Relaxed structures from a DFT study of an adlayer of OH on Co(0001)

They can include metastable forms and reference structures, such as a clean host or a free molecule. Learned potentials proposed many of the starting structures, and made any amorphous part.

A slab (Co64H8O8, net moment 107.4 μB), relaxed in rev-vdW-DF2 with the first 32 atoms held:
80
Lattice="9.913 0 0 -4.9565 8.5849 0 0 0 22.5" pbc="T T F"
Co 0 1.431 6
Co 2.478 1.431 6
Co 4.957 1.431 6
Co 7.435 1.431 6
Co -1.239 3.577 6
Co 1.239 3.577 6
Co 3.717 3.577 6
Co 6.196 3.577 6
Co -2.478 5.723 6
Co 0 5.723 6
Co 2.478 5.723 6
Co 4.957 5.723 6
Co -3.717 7.87 6
Co -1.239 7.87 6
Co 1.239 7.87 6
Co 3.717 7.87 6
Co 1.239 0.715 8.001
Co 3.717 0.715 8.001
Co 6.196 0.715 8.001
Co 8.674 0.715 8.001
Co 0 2.862 8.001
Co 2.478 2.862 8.001
Co 4.957 2.862 8.001
Co 7.435 2.862 8.001
Co -1.239 5.008 8.001
Co 1.239 5.008 8.001
Co 3.717 5.008 8.001
Co 6.196 5.008 8.001
Co -2.478 7.154 8.001
Co 0 7.154 8.001
Co 2.478 7.154 8.001
Co 4.957 7.154 8.001
Co -0.002 1.408 10.022
Co 2.456 1.421 10.045
Co 4.945 1.441 9.996
Co 7.443 1.447 10
Co 1.224 3.58 9.982
Co 3.725 3.595 10.029
Co 2.482 5.715 10.038
Co 4.958 5.712 10.046
Co -3.723 7.88 10.04
Co -1.235 7.866 10.011
Co 1.241 7.872 10.017
Co 3.701 7.855 9.998
Co -1.245 3.594 10.088
Co 6.198 3.581 10.084
Co -2.477 5.715 10.071
Co -0.018 5.73 10.051
Co 8.657 0.648 11.945
Co 6.18 0.775 11.917
Co 0.046 2.787 11.916
Co 2.481 2.881 11.905
Co 1.22 4.962 11.938
Co -2.43 7.179 11.948
Co 4.923 7.208 11.94
Co 3.737 0.71 11.96
Co 4.929 2.818 11.984
Co 2.438 7.122 11.979
Co 0.042 7.204 11.986
Co 7.404 2.846 12.078
Co 3.679 5.023 12.115
Co 6.257 5.029 12.089
Co 1.221 0.73 12.206
Co -1.144 5.015 12.239
O 3.66 3.398 13.407
O 4.962 5.923 13.388
O -2.335 8.518 13.422
O 7.573 1.167 13.502
O 7.431 4.229 13.491
O 1.277 7.373 13.586
O 0.47 2.003 13.697
O 0.347 4.886 13.693
H 7.139 0.407 13.967
H 0.408 3.966 14.043
H 1.09 6.513 14.04
H -0.366 1.635 14.057
H 3.45 3.169 14.329
H 2.627 0.002 14.392
H 4.963 5.966 14.359
H 7.481 4.096 14.454

A slab (Co64H8O8, net moment 107.5 μB), relaxed in rev-vdW-DF2 with the first 32 atoms held:
80
Lattice="9.913 0 0 -4.9565 8.5849 0 0 0 22.5" pbc="T T F"
Co 0 1.431 6
Co 2.478 1.431 6
Co 4.957 1.431 6
Co 7.435 1.431 6
Co -1.239 3.577 6
Co 1.239 3.577 6
Co 3.717 3.577 6
Co 6.196 3.577 6
Co -2.478 5.723 6
Co 0 5.723 6
Co 2.478 5.723 6
Co 4.957 5.723 6
Co -3.717 7.87 6
Co -1.239 7.87 6
Co 1.239 7.87 6
Co 3.717 7.87 6
Co 1.239 0.715 8.001
Co 3.717 0.715 8.001
Co 6.196 0.715 8.001
Co 8.674 0.715 8.001
Co 0 2.862 8.001
Co 2.478 2.862 8.001
Co 4.957 2.862 8.001
Co 7.435 2.862 8.001
Co -1.239 5.008 8.001
Co 1.239 5.008 8.001
Co 3.717 5.008 8.001
Co 6.196 5.008 8.001
Co -2.478 7.154 8.001
Co 0 7.154 8.001
Co 2.478 7.154 8.001
Co 4.957 7.154 8.001
Co 0.004 1.401 10.032
Co 2.44 1.424 10.035
Co 4.959 1.448 9.99
Co 7.446 1.448 10.007
Co 1.228 3.579 9.995
Co 3.716 3.589 10.036
Co 2.48 5.715 10.035
Co 4.958 5.702 10.03
Co -1.242 7.858 9.994
Co 1.236 7.873 10.024
Co 3.693 7.859 9.985
Co -1.241 3.597 10.088
Co 6.202 3.586 10.083
Co -2.472 5.728 10.087
Co -0.015 5.736 10.059
Co -3.719 7.882 10.053
Co 8.662 0.632 11.948
Co 3.746 0.726 11.87
Co 6.181 0.787 11.934
Co 0.047 2.768 11.918
Co 2.473 2.849 11.939
Co 1.22 4.962 11.941
Co 4.894 7.162 11.897
Co 4.943 2.834 11.986
Co 2.428 7.116 11.981
Co -2.416 7.22 11.993
Co 0.01 7.233 12.006
Co 7.415 2.855 12.078
Co 3.694 5.041 12.097
Co 6.251 5.043 12.089
Co -1.14 5.021 12.232
Co 1.265 0.701 12.282
O 3.685 3.477 13.374
O 7.561 1.155 13.486
O 7.431 4.244 13.475
O 5.072 5.993 13.452
O 1.265 7.378 13.578
O 0.476 2.022 13.687
O 0.348 4.895 13.687
O -3.009 7.965 13.716
H 7.146 0.404 13.981
H 0.403 3.979 14.046
H 1.082 6.52 14.039
H 5.611 6.575 14.043
H -0.321 1.619 14.092
H 3.681 3.582 14.341
H -2.318 8.364 14.277
H 7.417 4.193 14.447

A slab (Co64H8O8, net moment 107.6 μB), relaxed in rev-vdW-DF2 with the first 32 atoms held:
80
Lattice="9.913 0 0 -4.9565 8.5849 0 0 0 22.5" pbc="T T F"
Co 0 1.431 6
Co 2.478 1.431 6
Co 4.957 1.431 6
Co 7.435 1.431 6
Co -1.239 3.577 6
Co 1.239 3.577 6
Co 3.717 3.577 6
Co 6.196 3.577 6
Co -2.478 5.723 6
Co 0 5.723 6
Co 2.478 5.723 6
Co 4.957 5.723 6
Co -3.717 7.87 6
Co -1.239 7.87 6
Co 1.239 7.87 6
Co 3.717 7.87 6
Co 1.239 0.715 8.001
Co 3.717 0.715 8.001
Co 6.196 0.715 8.001
Co 8.674 0.715 8.001
Co 0 2.862 8.001
Co 2.478 2.862 8.001
Co 4.957 2.862 8.001
Co 7.435 2.862 8.001
Co -1.239 5.008 8.001
Co 1.239 5.008 8.001
Co 3.717 5.008 8.001
Co 6.196 5.008 8.001
Co -2.478 7.154 8.001
Co 0 7.154 8.001
Co 2.478 7.154 8.001
Co 4.957 7.154 8.001
Co -0.004 1.407 10.027
Co 2.462 1.407 10.026
Co 4.967 1.422 10.043
Co 7.421 1.431 10.035
Co -1.232 3.602 10.036
Co 1.227 3.584 9.985
Co 3.725 3.586 9.989
Co 6.185 3.596 10.036
Co 2.469 5.722 10.003
Co -1.246 7.874 10.005
Co 1.247 7.892 10.047
Co 3.722 7.852 10.034
Co -2.475 5.717 10.093
Co -0.014 5.731 10.051
Co 4.964 5.742 10.054
Co -3.728 7.87 10.067
Co 8.632 0.685 11.941
Co 0.028 2.808 11.909
Co 2.485 2.884 11.869
Co 4.921 2.87 11.947
Co 7.453 2.895 11.93
Co 3.677 4.97 11.946
Co 3.716 0.731 11.964
Co 1.245 4.955 11.952
Co 2.451 7.101 11.962
Co -2.391 7.184 11.985
Co -0.017 7.186 11.955
Co 1.244 0.794 12.126
Co 6.209 4.965 12.092
Co 4.902 7.183 12.119
Co 6.255 0.765 12.251
Co -1.158 5.043 12.259
O 4.8 1.546 13.421
O 4.782 5.618 13.395
O -3.544 7.876 13.415
O 7.437 4.142 13.463
O 1.255 7.397 13.52
O 7.801 1.021 13.697
O 0.536 2.078 13.669
O 0.344 4.93 13.692
H -0.288 1.664 14.022
H 1.019 6.544 13.975
H 7.558 0.182 14.146
H 0.424 4.016 14.055
H -3.438 8.159 14.341
H 4.832 1.516 14.392
H 7.537 3.888 14.398
H 4.767 5.555 14.365

A slab (Co64H10O10, net moment 108.1 μB), relaxed in rev-vdW-DF2 with the first 32 atoms held:
84
Lattice="9.913 0 0 -4.9565 8.5849 0 0 0 22.5" pbc="T T F"
Co 0 1.431 6
Co 2.478 1.431 6
Co 4.957 1.431 6
Co 7.435 1.431 6
Co -1.239 3.577 6
Co 1.239 3.577 6
Co 3.717 3.577 6
Co 6.196 3.577 6
Co -2.478 5.723 6
Co 0 5.723 6
Co 2.478 5.723 6
Co 4.957 5.723 6
Co -3.717 7.87 6
Co -1.239 7.87 6
Co 1.239 7.87 6
Co 3.717 7.87 6
Co 1.239 0.715 8.001
Co 3.717 0.715 8.001
Co 6.196 0.715 8.001
Co 8.674 0.715 8.001
Co 0 2.862 8.001
Co 2.478 2.862 8.001
Co 4.957 2.862 8.001
Co 7.435 2.862 8.001
Co -1.239 5.008 8.001
Co 1.239 5.008 8.001
Co 3.717 5.008 8.001
Co 6.196 5.008 8.001
Co -2.478 7.154 8.001
Co 0 7.154 8.001
Co 2.478 7.154 8.001
Co 4.957 7.154 8.001
Co -0.001 1.436 10.005
Co 2.49 1.448 10.034
Co 7.449 1.421 10.02
Co -1.216 3.566 9.964
Co 3.714 3.552 10.033
Co 6.185 3.576 9.994
Co -2.466 5.734 10.031
Co 0.009 5.722 10.011
Co 2.463 5.731 9.996
Co 4.933 5.74 10.026
Co -3.722 7.819 10.037
Co 1.235 7.876 10.017
Co 3.729 7.889 10.039
Co 4.953 1.435 10.077
Co 1.248 3.586 10.066
Co -1.257 7.876 10.091
Co 1.238 0.614 11.867
Co 7.454 2.927 11.891
Co -1.238 4.961 11.923
Co 3.672 4.977 11.906
Co 6.188 5.018 11.894
Co 2.494 7.168 11.928
Co 6.214 0.754 12.041
Co 8.722 0.764 12.025
Co 0.022 2.864 11.983
Co 1.253 5.079 12.002
Co -0.008 7.155 12.017
Co 3.681 0.708 12.111
Co 2.405 2.824 12.127
Co 5.028 2.88 12.086
Co 4.851 7.092 12.195
Co -2.5 7.116 12.328
O 6.535 2.277 13.417
O 3.756 3.656 13.367
O -1.072 6.064 13.444
O 0.083 8.559 13.396
O 2.296 0.304 13.52
O 6.068 6.158 13.453
O 3.377 6.987 13.64
O 1.01 2.654 13.671
H 7.324 1.79 13.913
H -0.175 5.806 13.928
H 1.887 1.034 14.05
O 8.589 0.974 13.984
O 1.203 5.233 13.97
H 1.093 3.567 14.081
H 3.462 7.896 14.059
H 1.942 5.831 14.226
H -0.557 1.51 14.28
H 3.769 3.726 14.338
H 6.029 6.095 14.423
H -0.092 8.485 14.352

A slab (Co64H10O10, net moment 108 μB), relaxed in rev-vdW-DF2 with the first 32 atoms held:
84
Lattice="9.913 0 0 -4.9565 8.5849 0 0 0 22.5" pbc="T T F"
Co 0 1.431 6
Co 2.478 1.431 6
Co 4.957 1.431 6
Co 7.435 1.431 6
Co -1.239 3.577 6
Co 1.239 3.577 6
Co 3.717 3.577 6
Co 6.196 3.577 6
Co -2.478 5.723 6
Co 0 5.723 6
Co 2.478 5.723 6
Co 4.957 5.723 6
Co -3.717 7.87 6
Co -1.239 7.87 6
Co 1.239 7.87 6
Co 3.717 7.87 6
Co 1.239 0.715 8.001
Co 3.717 0.715 8.001
Co 6.196 0.715 8.001
Co 8.674 0.715 8.001
Co 0 2.862 8.001
Co 2.478 2.862 8.001
Co 4.957 2.862 8.001
Co 7.435 2.862 8.001
Co -1.239 5.008 8.001
Co 1.239 5.008 8.001
Co 3.717 5.008 8.001
Co 6.196 5.008 8.001
Co -2.478 7.154 8.001
Co 0 7.154 8.001
Co 2.478 7.154 8.001
Co 4.957 7.154 8.001
Co -0.011 1.446 10.037
Co 4.959 1.433 10.017
Co 7.449 1.427 10.047
Co 2.479 1.451 10.027
Co -1.233 3.566 10.027
Co 3.717 3.551 10.028
Co 6.193 3.574 10.024
Co -2.463 5.732 10.045
Co 0.008 5.716 10.014
Co 2.474 5.728 9.993
Co 4.944 5.737 10.018
Co -3.724 7.828 10.046
Co -1.254 7.868 10.031
Co 1.253 7.872 9.957
Co 3.728 7.886 10.038
Co 1.234 3.574 10.093
Co 1.234 0.627 11.896
Co 6.16 0.673 11.944
Co 3.692 4.975 11.896
Co 6.185 5.033 11.904
Co 0.022 7.197 11.927
Co 2.471 7.168 11.931
Co 3.709 0.705 11.958
Co 8.725 0.712 12.027
Co 7.373 2.87 12.019
Co -1.218 5.059 12.005
Co 1.266 5.058 11.972
Co 0.06 2.832 12.127
Co 2.417 2.832 12.124
Co 5.01 2.825 12.059
Co 4.865 7.076 12.174
Co -2.46 7.151 12.316
O -1.32 3.647 13.349
O -0.909 6.451 13.311
O 2.524 0.318 13.447
O 3.799 3.656 13.362
O 6.308 1.854 13.455
O 6.092 6.181 13.479
O 3.353 6.879 13.65
O 1.217 2.524 13.778
O 8.602 0.812 13.993
H 2.121 1.037 14.006
H 7.136 1.527 13.956
O 1.31 5.259 14.134
H 3.455 7.801 14.06
H 1.238 3.393 14.241
H 0.478 5.812 14.166
H 2.09 5.895 14.192
H -0.529 1.285 14.341
H 3.857 3.566 14.33
H -1.389 3.745 14.316
H 5.764 6.169 14.395

A slab (Co64H10O10, net moment 108.6 μB), relaxed in rev-vdW-DF2 with the first 32 atoms held:
84
Lattice="9.913 0 0 -4.9565 8.5849 0 0 0 22.5" pbc="T T F"
Co 0 1.431 6
Co 2.478 1.431 6
Co 4.957 1.431 6
Co 7.435 1.431 6
Co -1.239 3.577 6
Co 1.239 3.577 6
Co 3.717 3.577 6
Co 6.196 3.577 6
Co -2.478 5.723 6
Co 0 5.723 6
Co 2.478 5.723 6
Co 4.957 5.723 6
Co -3.717 7.87 6
Co -1.239 7.87 6
Co 1.239 7.87 6
Co 3.717 7.87 6
Co 1.239 0.715 8.001
Co 3.717 0.715 8.001
Co 6.196 0.715 8.001
Co 8.674 0.715 8.001
Co 0 2.862 8.001
Co 2.478 2.862 8.001
Co 4.957 2.862 8.001
Co 7.435 2.862 8.001
Co -1.239 5.008 8.001
Co 1.239 5.008 8.001
Co 3.717 5.008 8.001
Co 6.196 5.008 8.001
Co -2.478 7.154 8.001
Co 0 7.154 8.001
Co 2.478 7.154 8.001
Co 4.957 7.154 8.001
Co 2.485 1.421 9.979
Co 4.963 1.441 10.028
Co 7.446 1.446 10.033
Co 0.009 1.451 10.025
Co -1.243 3.578 10.049
Co 1.209 3.585 10.021
Co -0.012 5.731 10.047
Co 2.485 5.739 10.03
Co 4.937 5.703 10
Co -3.709 7.853 10.009
Co 1.227 7.872 10.015
Co 3.702 7.886 9.993
Co 3.722 3.586 10.059
Co 6.204 3.559 10.063
Co -2.476 5.728 10.059
Co -1.249 7.86 10.07
Co 1.284 0.665 11.914
Co 3.744 0.771 11.94
Co 2.412 2.825 11.883
Co 1.285 5.03 11.922
Co 6.138 5.034 11.917
Co 4.924 7.126 11.877
Co 8.746 0.724 11.951
Co 6.225 0.761 11.953
Co -1.242 5.05 12.05
Co 2.505 7.188 12.02
Co 0.088 2.802 12.147
Co 7.404 2.791 12.099
Co 4.869 2.864 12.134
Co 3.655 5.004 12.14
Co -0.011 7.172 12.062
Co -2.527 7.187 12.205
O -1.234 3.564 13.372
O 5.085 4.41 13.437
O 4.028 8.027 13.41
O -1.222 6.442 13.464
O 1.285 7.62 13.541
O 1.509 2.67 13.638
O 4.069 1.627 13.681
O 6.732 1.665 13.688
O 2.249 5.139 13.661
O -3.343 8.349 13.662
H 4.869 8.204 13.919
H 3.236 2.066 13.981
H 1.605 3.589 14.006
H 2.055 6.029 14.041
H 1.542 8.478 13.971
H 5.85 1.895 14.068
H 2.303 0.232 14.172
H -1.367 3.357 14.315
H 4.849 4.535 14.374
H -0.948 6.596 14.387

A slab (Co64H12O12, net moment 108.8 μB), relaxed in rev-vdW-DF2 with the first 32 atoms held:
88
Lattice="9.913 0 0 -4.9565 8.5849 0 0 0 22.5" pbc="T T F"
Co 0 1.431 6
Co 2.478 1.431 6
Co 4.957 1.431 6
Co 7.435 1.431 6
Co -1.239 3.577 6
Co 1.239 3.577 6
Co 3.717 3.577 6
Co 6.196 3.577 6
Co -2.478 5.723 6
Co 0 5.723 6
Co 2.478 5.723 6
Co 4.957 5.723 6
Co -3.717 7.87 6
Co -1.239 7.87 6
Co 1.239 7.87 6
Co 3.717 7.87 6
Co 1.239 0.715 8.001
Co 3.717 0.715 8.001
Co 6.196 0.715 8.001
Co 8.674 0.715 8.001
Co 0 2.862 8.001
Co 2.478 2.862 8.001
Co 4.957 2.862 8.001
Co 7.435 2.862 8.001
Co -1.239 5.008 8.001
Co 1.239 5.008 8.001
Co 3.717 5.008 8.001
Co 6.196 5.008 8.001
Co -2.478 7.154 8.001
Co 0 7.154 8.001
Co 2.478 7.154 8.001
Co 4.957 7.154 8.001
Co -0.014 1.439 10.002
Co 2.506 1.447 10.018
Co 6.197 3.539 10.044
Co -1.238 3.57 10.008
Co 1.224 3.587 10.025
Co 3.734 3.58 10.013
Co -2.488 5.725 10.021
Co -0.01 5.737 10.022
Co 2.468 5.735 10.044
Co 4.943 5.71 10.001
Co -3.715 7.858 10.007
Co -1.252 7.887 10.041
Co 1.243 7.882 10.015
Co 3.706 7.869 10.021
Co 4.965 1.436 10.092
Co 7.458 1.412 10.054
Co 1.277 0.705 11.869
Co 2.445 2.93 11.94
Co 6.166 4.935 11.908
Co 5.003 7.103 11.923
Co 8.812 0.645 12.004
Co 7.454 2.801 12.032
Co 1.209 5.032 11.952
Co -1.256 5.06 11.984
Co 3.669 5.05 11.99
Co -0.062 7.181 11.997
Co 3.713 0.78 12.121
Co 6.247 0.772 12.056
Co 0.094 2.804 12.069
Co 2.538 7.15 12.082
Co 4.837 2.941 12.168
Co -2.521 7.09 12.178
O -1.189 3.632 13.29
O -1.159 6.378 13.312
O 1.177 7.895 13.339
O 2.263 0.15 13.404
O 6.819 1.835 13.647
O 1.441 2.662 13.604
O 5.642 4.161 13.617
O 3.262 6.061 13.644
O 4.192 1.849 13.659
O 5.86 6.748 13.683
O 9.028 0.578 13.889
H 7.669 1.401 13.991
H 6.12 3.391 14.026
H 5.891 5.812 14.014
H -3.149 8.074 14.006
H 3.323 2.068 14.069
H 1.273 3.522 14.067
O 1.023 5.168 14.141
H 4.033 6.516 14.054
H -0.076 1.041 14.188
H 0.235 5.771 14.187
H 1.095 8.288 14.23
H -1.257 3.696 14.261
H 1.897 5.673 14.253

A slab (Co64H12O12, net moment 110.2 μB), relaxed in rev-vdW-DF2 with the first 32 atoms held:
88
Lattice="9.913 0 0 -4.9565 8.5849 0 0 0 22.5" pbc="T T F"
Co 0 1.431 6
Co 2.478 1.431 6
Co 4.957 1.431 6
Co 7.435 1.431 6
Co -1.239 3.577 6
Co 1.239 3.577 6
Co 3.717 3.577 6
Co 6.196 3.577 6
Co -2.478 5.723 6
Co 0 5.723 6
Co 2.478 5.723 6
Co 4.957 5.723 6
Co -3.717 7.87 6
Co -1.239 7.87 6
Co 1.239 7.87 6
Co 3.717 7.87 6
Co 1.239 0.715 8.001
Co 3.717 0.715 8.001
Co 6.196 0.715 8.001
Co 8.674 0.715 8.001
Co 0 2.862 8.001
Co 2.478 2.862 8.001
Co 4.957 2.862 8.001
Co 7.435 2.862 8.001
Co -1.239 5.008 8.001
Co 1.239 5.008 8.001
Co 3.717 5.008 8.001
Co 6.196 5.008 8.001
Co -2.478 7.154 8.001
Co 0 7.154 8.001
Co 2.478 7.154 8.001
Co 4.957 7.154 8.001
Co 0.02 1.443 10.028
Co 2.471 1.417 10.036
Co -1.258 3.584 10.045
Co 1.228 3.591 10.007
Co 3.744 3.583 9.983
Co 6.205 3.56 10.045
Co -2.481 5.705 10.013
Co 2.474 5.71 9.976
Co 4.958 5.746 10.048
Co 3.73 7.846 10.009
Co -3.774 7.91 10.027
Co -1.23 7.871 10.013
Co 1.215 7.897 10.031
Co 4.963 1.43 10.059
Co 7.415 1.442 10.067
Co -0.005 5.736 10.06
Co -2.603 7.187 11.838
Co 8.705 0.686 11.865
Co 2.494 2.875 11.899
Co 3.688 5.014 11.929
Co 2.459 7.128 11.858
Co 3.649 0.67 11.987
Co 0.06 2.845 12.003
Co 4.884 2.89 12.028
Co 1.275 5.011 11.954
Co 6.147 5 11.977
Co -1.22 5.102 12.063
Co -0.087 7.107 12.099
Co 6.18 0.668 12.197
Co 7.453 2.862 12.166
Co 1.224 0.74 12.396
Co 4.813 7.136 12.447
O 1.417 2.462 13.313
O -1.087 3.665 13.35
O -3.471 6.321 13.405
O 1.364 7.61 13.36
O 7.626 1.315 13.453
O 4.838 1.531 13.499
O 6.112 3.665 13.497
O 3.831 5.732 13.747
O 9.83 0.01 13.841
O 2.746 0.217 13.783
O -0.973 6.317 13.762
H 8.362 0.908 13.997
H 4.042 1.137 13.99
H -2.675 6.129 13.972
H -1.875 7.909 14.031
H 5.776 2.921 14.056
O 1.385 4.928 14.123
H 1.42 3.928 14.154
H 2.338 5.25 14.216
H 4.617 5.34 14.182
H -0.209 5.906 14.227
H -1.22 3.627 14.314
H 1.443 7.788 14.314
H -4.361 8.357 14.505

A slab (Co64H12O12, net moment 109.3 μB), relaxed in rev-vdW-DF2 with the first 32 atoms held:
88
Lattice="9.913 0 0 -4.9565 8.5849 0 0 0 22.5" pbc="T T F"
Co 0 1.431 6
Co 2.478 1.431 6
Co 4.957 1.431 6
Co 7.435 1.431 6
Co -1.239 3.577 6
Co 1.239 3.577 6
Co 3.717 3.577 6
Co 6.196 3.577 6
Co -2.478 5.723 6
Co 0 5.723 6
Co 2.478 5.723 6
Co 4.957 5.723 6
Co -3.717 7.87 6
Co -1.239 7.87 6
Co 1.239 7.87 6
Co 3.717 7.87 6
Co 1.239 0.715 8.001
Co 3.717 0.715 8.001
Co 6.196 0.715 8.001
Co 8.674 0.715 8.001
Co 0 2.862 8.001
Co 2.478 2.862 8.001
Co 4.957 2.862 8.001
Co 7.435 2.862 8.001
Co -1.239 5.008 8.001
Co 1.239 5.008 8.001
Co 3.717 5.008 8.001
Co 6.196 5.008 8.001
Co -2.478 7.154 8.001
Co 0 7.154 8.001
Co 2.478 7.154 8.001
Co 4.957 7.154 8.001
Co -0.029 1.433 10.007
Co 4.955 1.425 10.01
Co 7.451 1.419 10.002
Co 2.496 1.465 10.001
Co -1.225 3.573 10.04
Co 3.683 3.581 10.032
Co 6.192 3.579 10.002
Co -2.48 5.717 10.01
Co 0.016 5.712 10.002
Co 2.449 5.726 10.006
Co 4.975 5.757 10.001
Co -3.752 7.873 10.032
Co -1.243 7.871 10.002
Co 1.253 7.865 10.041
Co 1.25 3.569 10.115
Co 3.728 7.861 10.115
Co 1.281 0.809 11.863
Co 4.934 2.859 11.888
Co 3.76 5.102 11.863
Co -2.501 7.151 11.888
Co 3.7 0.67 12.042
Co 6.13 0.704 11.993
Co 0.012 2.833 11.994
Co 7.415 2.912 11.984
Co -1.304 4.997 11.993
Co 6.179 4.963 12.042
Co 2.49 7.125 11.994
Co -0.02 7.204 11.985
Co 8.756 0.674 12.117
Co 1.321 4.966 12.117
Co 2.636 2.927 12.467
Co 5.115 7.22 12.467
O 7.36 1.486 13.29
O -2.47 4.289 13.319
O -0.074 5.779 13.29
O 0.008 8.581 13.319
O 2.25 1.115 13.49
O 4.728 5.407 13.49
O 4.396 2.898 13.734
O -3.039 7.191 13.734
O 1.919 4.148 13.861
O 4.398 8.44 13.861
H 2.313 0.255 13.997
H 4.791 4.548 13.998
O -0.236 2.869 14.102
O 2.243 7.161 14.102
H 4.45 2.018 14.158
H -1.012 3.483 14.157
H -2.984 6.311 14.158
H 1.466 7.775 14.157
H 0.14 0.37 14.305
H 7.427 1.6 14.256
H 0.593 3.399 14.332
H 2.619 4.662 14.305
H -0.007 5.892 14.256
H 3.071 7.692 14.332

A slab (Co64H12O12, net moment 110.1 μB), relaxed in rev-vdW-DF2 with the first 32 atoms held:
88
Lattice="9.913 0 0 -4.9565 8.5849 0 0 0 22.5" pbc="T T F"
Co 0 1.431 6
Co 2.478 1.431 6
Co 4.957 1.431 6
Co 7.435 1.431 6
Co -1.239 3.577 6
Co 1.239 3.577 6
Co 3.717 3.577 6
Co 6.196 3.577 6
Co -2.478 5.723 6
Co 0 5.723 6
Co 2.478 5.723 6
Co 4.957 5.723 6
Co -3.717 7.87 6
Co -1.239 7.87 6
Co 1.239 7.87 6
Co 3.717 7.87 6
Co 1.239 0.715 8.001
Co 3.717 0.715 8.001
Co 6.196 0.715 8.001
Co 8.674 0.715 8.001
Co 0 2.862 8.001
Co 2.478 2.862 8.001
Co 4.957 2.862 8.001
Co 7.435 2.862 8.001
Co -1.239 5.008 8.001
Co 1.239 5.008 8.001
Co 3.717 5.008 8.001
Co 6.196 5.008 8.001
Co -2.478 7.154 8.001
Co 0 7.154 8.001
Co 2.478 7.154 8.001
Co 4.957 7.154 8.001
Co 2.47 5.704 9.948
Co -0.018 1.44 9.979
Co 4.984 1.442 10.039
Co 2.507 1.454 10.014
Co 1.229 3.547 10.035
Co -2.448 5.741 10.047
Co -0.002 5.713 10.038
Co 4.965 5.745 10.011
Co -1.228 7.866 10.035
Co 1.22 7.892 10.006
Co 3.738 7.855 9.999
Co 7.417 1.443 10.081
Co -1.271 3.582 10.055
Co 3.705 3.576 10.055
Co 6.191 3.589 10.067
Co -3.729 7.861 10.058
Co 2.486 7.105 11.832
Co 3.737 0.697 11.928
Co 8.714 0.67 11.893
Co 1.265 0.78 11.864
Co 1.295 4.965 11.892
Co 3.738 5.088 11.893
Co 0.021 2.785 12.01
Co 4.834 2.826 12.043
Co 6.204 5.197 11.951
Co 6.189 0.707 12.146
Co -1.21 5.07 12.077
Co -0.021 7.061 12.069
Co -2.531 7.248 12.075
Co 7.363 2.775 12.201
Co 2.47 2.938 12.347
Co 4.844 7.239 12.437
O 6.015 3.829 13.246
O -1.168 3.567 13.321
O 1.404 7.67 13.289
O 1.084 1.941 13.549
O -3.602 6.591 13.625
O -1.755 8.513 13.649
O 9.116 0.09 13.724
O 1.564 4.471 13.747
O 3.792 5.849 13.682
O -0.704 6.113 13.726
O 6.861 1.572 13.772
O 3.823 2.607 13.751
H -0.058 0.67 14.029
H 7.639 1.022 14.045
H 2.387 4.941 14.049
H -1.151 7.82 14.017
H 3.661 1.686 14.067
H 5.762 3.514 14.139
H 0.089 5.618 14.051
H 1.236 2.714 14.154
H 4.596 5.625 14.193
H 1.619 7.656 14.24
H -1.167 3.652 14.292
H -3.178 7.213 14.256

A slab (Co64H13O13, net moment 109.9 μB), relaxed in rev-vdW-DF2 with the first 32 atoms held:
90
Lattice="9.913 0 0 -4.9565 8.5849 0 0 0 22.5" pbc="T T F"
Co 0 1.431 6
Co 2.478 1.431 6
Co 4.957 1.431 6
Co 7.435 1.431 6
Co -1.239 3.577 6
Co 1.239 3.577 6
Co 3.717 3.577 6
Co 6.196 3.577 6
Co -2.478 5.723 6
Co 0 5.723 6
Co 2.478 5.723 6
Co 4.957 5.723 6
Co -3.717 7.87 6
Co -1.239 7.87 6
Co 1.239 7.87 6
Co 3.717 7.87 6
Co 1.239 0.715 8.001
Co 3.717 0.715 8.001
Co 6.196 0.715 8.001
Co 8.674 0.715 8.001
Co 0 2.862 8.001
Co 2.478 2.862 8.001
Co 4.957 2.862 8.001
Co 7.435 2.862 8.001
Co -1.239 5.008 8.001
Co 1.239 5.008 8.001
Co 3.717 5.008 8.001
Co 6.196 5.008 8.001
Co -2.478 7.154 8.001
Co 0 7.154 8.001
Co 2.478 7.154 8.001
Co 4.957 7.154 8.001
Co 0.035 1.446 10.02
Co 2.486 1.392 10.023
Co 7.439 1.434 10.04
Co -1.262 3.585 10.029
Co 1.231 3.61 9.982
Co 3.752 3.578 9.973
Co 6.203 3.557 10.007
Co -2.476 5.717 10.016
Co 2.478 5.735 10.035
Co 4.939 5.726 10.032
Co -3.764 7.893 10.045
Co -1.23 7.874 10.015
Co 1.226 7.872 10.031
Co 3.694 7.866 10.027
Co 4.978 1.425 10.061
Co -0.01 5.726 10.059
Co 2.469 2.86 11.816
Co 8.768 0.725 11.886
Co 6.179 4.989 11.934
Co -2.572 7.242 11.925
Co 0.061 2.898 11.972
Co 3.665 4.916 11.979
Co 1.255 5.029 11.983
Co -0.115 7.11 12.05
Co 3.723 0.747 12.073
Co 6.262 0.747 12.07
Co 7.425 2.827 12.118
Co 4.894 2.854 12.059
Co -1.242 5.101 12.09
Co 2.516 7.121 12.073
Co 4.855 7.082 12.095
Co 1.144 0.78 12.396
O 1.47 2.487 13.278
O -1.138 3.599 13.326
O 6.204 6.347 13.295
O 1.144 7.829 13.275
O -2.34 8.498 13.447
O 6.041 3.748 13.473
O 4.304 1.812 13.621
O -0.386 0.79 13.725
O 7.043 1.569 13.749
O -1.001 6.291 13.704
O 3.625 7.117 13.688
H 7.971 1.3 14.002
H 3.444 2.089 14.008
H 6.367 2.913 13.966
O 3.666 4.692 13.95
H 3.736 6.169 14.045
H -1.926 7.822 14.044
H 4.353 8.452 14.048
H 1.07 3.886 14.121
H 4.465 4.193 14.22
O 1.214 4.875 14.155
H -0.229 5.897 14.18
H 6.287 5.996 14.202
H 1.287 8.042 14.217
H -1.167 3.527 14.298
H 2.226 4.864 14.324
